Relaxed structures: Na5CuO2Te

In Na5CuO2Te, every Na atom was replaced by Li, K or Ag. Each began in the structure of Na5CuO2Te, and the atoms and the lattice relaxed within its symmetry.

Na5CuO2Te (P4/mmm), relaxed in PBEsol (VASP):
{"group": "P4/mmm", "cell": {"a": 4.699, "c": 8.336}, "sites": [["Cu", "1b", 0, 0, 0.5], ["Na", "1a", 0, 0, 0], ["Na", "4i", 0, 0.5, 0.2583], ["O", "2g", 0, 0, 0.2855], ["Te", "1c", 0.5, 0.5, 0]]}

Ag5CuO2Te (P4/mmm), unstable to distortion according to a learned potential, relaxed in r2SCAN (VASP) (doubtful: it relaxed to a cell whose proportions differ from the given one's by over 8%):
{"group": "P4/mmm", "cell": {"a": 4.361, "c": 9.31}, "sites": [["Ag", "1a", 0, 0, 0], ["Ag", "4i", 0, 0.5, 0.2419], ["Cu", "1b", 0, 0, 0.5], ["O", "2g", 0, 0, 0.3073], ["Te", "1c", 0.5, 0.5, 0]]}

Ag5CuO2Te (P4/mmm), held on the lattice of Na5CuO2Te, relaxed in PBEsol (VASP):
{"group": "P4/mmm", "cell": {"a": 4.7, "c": 8.335}, "sites": [["Ag", "1a", 0, 0, 0], ["Ag", "4i", 0, 0.5, 0.2227], ["Cu", "1b", 0, 0, 0.5], ["O", "2g", 0, 0, 0.2854], ["Te", "1c", 0.5, 0.5, 0]]}

Ag5CuO2Te (P4/mmm), held on the lattice of Na5CuO2Te, relaxed in r2SCAN (VASP):
{"group": "P4/mmm", "cell": {"a": 4.687, "c": 8.334}, "sites": [["Ag", "1a", 0, 0, 0], ["Ag", "4i", 0, 0.5, 0.2516], ["Cu", "1b", 0, 0, 0.5], ["O", "2g", 0, 0, 0.2846], ["Te", "1c", 0.5, 0.5, 0]]}
